Relaxed point defects in Y5Pd2Tl (I4/mcm)

Each is one defect in a periodic cell, named by the atoms that it adds and removes. Nearby atoms may have rearranged, and its site needn't be the most stable one. Unless it was free, the lattice is the bulk crystal's, which may come from another functional.

One interstitial H atom (HPd4Tl2Y10, net moment 0.7 μB), relaxed in r2SCAN with the lattice free:
17
Lattice="-7.826 0 0 0 -7.826 0 11.739 11.7389 6.8033" pbc="T T T"
Y 0.006 -7.702 0.006
Pd -2.857 -6.651 0.013
Y -3.907 -3.789 0.006
Pd -4.958 -0.927 0.013
Y 1.234 -2.561 1.898
Y -2.671 -1.113 1.949
Y 2.682 1.36 1.949
Y -1.222 2.809 1.898
Tl 0.006 0.124 3.408
H 3.919 0.124 3.408
Tl 3.919 4.037 3.408
Y 5.155 1.36 4.866
Y 1.233 2.809 4.918
Y 6.604 5.265 4.918
Y 2.682 6.713 4.866
Pd 4.969 6.899 6.802
Pd 10.694 9 6.802
